Relaxed structures: NaLuPo2

A uniaxial stress strained NaLuPo2 along [11-20]. Positive strain is tensile. Indices refer to the conventional cell of the ordered crystal (R-3m). On the cubic axes of the simpler crystal in which Na and Lu aren't told apart, [11-20] is of the type <110>. The atoms and the rest of the lattice relaxed, so that the only stress is the imposed one.

NaLuPo2 (R-3m), relaxed in optB88-vdW (VASP):
{"group": "R-3m", "cell": {"a": 4.452, "c": 23.002}, "sites": [["Lu", "3b", 0, 0, 0.5], ["Na", "3a", 0, 0, 0], ["Po", "6c", 0, 0, 0.2443]]}

NaLuPo2 (R-3m), relaxed in vdW-DF-C09 (SIESTA):
{"group": "R-3m", "cell": {"a": 4.399, "c": 22.877}, "sites": [["Lu", "3b", 0, 0, 0.5], ["Na", "3a", 0, 0, 0], ["Po", "6c", 0, 0, 0.2445]]}

NaLuPo2 (R-3m), +0.8% uniaxial strain along [11-20], relaxed in r2SCAN (our DFT code):
{"group": "C2/m", "cell": {"a": 7.703, "b": 4.49, "c": 8.103, "beta": 108.63}, "sites": [["Lu", "2d", 0, 0.5, 0.5], ["Na", "2a", 0, 0, 0], ["Po", "4i", 0.2435, 0, 0.7306]]}

NaLuPo2 (R-3m), +0.8% uniaxial strain along [11-20], relaxed in PBEsol (our DFT code):
{"group": "C2/m", "cell": {"a": 7.607, "b": 4.433, "c": 8.057, "beta": 108.51}, "sites": [["Lu", "2d", 0, 0.5, 0.5], ["Na", "2a", 0, 0, 0], ["Po", "4i", 0.2436, 0, 0.7308]]}

NaLuPo2 (R-3m), +0.8% uniaxial strain along [11-20], relaxed in vdW-DF-C09 (SIESTA):
{"group": "C2/m", "cell": {"a": 7.606, "b": 4.435, "c": 8.026, "beta": 108.66}, "sites": [["Lu", "2d", 0, 0.5, 0.5], ["Na", "2a", 0, 0, 0], ["Po", "4i", 0.2447, 0, 0.7335]]}

NaLuPo2 (R-3m), +1.6% uniaxial strain along [11-20], relaxed in r2SCAN (our DFT code):
{"group": "C2/m", "cell": {"a": 7.69, "b": 4.526, "c": 8.092, "beta": 108.78}, "sites": [["Lu", "2d", 0, 0.5, 0.5], ["Na", "2a", 0, 0, 0], ["Po", "4i", 0.2434, 0, 0.7304]]}

NaLuPo2 (R-3m), +1.6% uniaxial strain along [11-20], relaxed in PBEsol (our DFT code):
{"group": "C2/m", "cell": {"a": 7.589, "b": 4.468, "c": 8.048, "beta": 108.71}, "sites": [["Lu", "2d", 0, 0.5, 0.5], ["Na", "2a", 0, 0, 0], ["Po", "4i", 0.2436, 0, 0.7307]]}

NaLuPo2 (R-3m), +1.6% uniaxial strain along [11-20], relaxed in vdW-DF-C09 (SIESTA):
{"group": "C2/m", "cell": {"a": 7.593, "b": 4.47, "c": 8.014, "beta": 108.85}, "sites": [["Lu", "2d", 0, 0.5, 0.5], ["Na", "2a", 0, 0, 0], ["Po", "4i", 0.2448, 0, 0.7335]]}

NaLuPo2 (R-3m), +2.4% uniaxial strain along [11-20], relaxed in r2SCAN (our DFT code):
{"group": "C2/m", "cell": {"a": 7.677, "b": 4.561, "c": 8.08, "beta": 108.92}, "sites": [["Lu", "2d", 0, 0.5, 0.5], ["Na", "2a", 0, 0, 0], ["Po", "4i", 0.2433, 0, 0.7303]]}

NaLuPo2 (R-3m), +2.4% uniaxial strain along [11-20], relaxed in PBEsol (our DFT code):
{"group": "C2/m", "cell": {"a": 7.575, "b": 4.503, "c": 8.036, "beta": 108.91}, "sites": [["Lu", "2d", 0, 0.5, 0.5], ["Na", "2a", 0, 0, 0], ["Po", "4i", 0.2436, 0, 0.7306]]}

NaLuPo2 (R-3m), +2.4% uniaxial strain along [11-20], relaxed in optB88-vdW (VASP):
{"group": "C2/m", "cell": {"a": 7.673, "b": 4.559, "c": 8.051, "beta": 109.06}, "sites": [["Lu", "2d", 0, 0.5, 0.5], ["Na", "2a", 0, 0, 0], ["Po", "4i", 0.2443, 0, 0.7324]]}

NaLuPo2 (R-3m), +2.4% uniaxial strain along [11-20], relaxed in vdW-DF-C09 (SIESTA):
{"group": "C2/m", "cell": {"a": 7.578, "b": 4.505, "c": 8.003, "beta": 109.02}, "sites": [["Lu", "2d", 0, 0.5, 0.5], ["Na", "2a", 0, 0, 0], ["Po", "4i", 0.2449, 0, 0.7335]]}

NaLuPo2 (R-3m), +2.4% uniaxial strain along [11-20], other dimensions held, relaxed in r2SCAN (our DFT code):
{"group": "C2/m", "cell": {"a": 7.715, "b": 4.561, "c": 8.115, "beta": 108.48}, "sites": [["Lu", "2d", 0, 0.5, 0.5], ["Na", "2a", 0, 0, 0], ["Po", "4i", 0.2418, 0, 0.7288]]}

NaLuPo2 (R-3m), +2.4% uniaxial strain along [11-20], other dimensions held, relaxed in PBEsol (our DFT code):
{"group": "C2/m", "cell": {"a": 7.617, "b": 4.503, "c": 8.073, "beta": 108.33}, "sites": [["Lu", "2d", 0, 0.5, 0.5], ["Na", "2a", 0, 0, 0], ["Po", "4i", 0.2417, 0, 0.7289]]}

NaLuPo2 (R-3m), +2.4% uniaxial strain along [11-20], other dimensions held, relaxed in vdW-DF-C09 (SIESTA):
{"group": "C2/m", "cell": {"a": 7.62, "b": 4.505, "c": 8.038, "beta": 108.42}, "sites": [["Lu", "2d", 0, 0.5, 0.5], ["Na", "2a", 0, 0, 0], ["Po", "4i", 0.2429, 0, 0.7318]]}
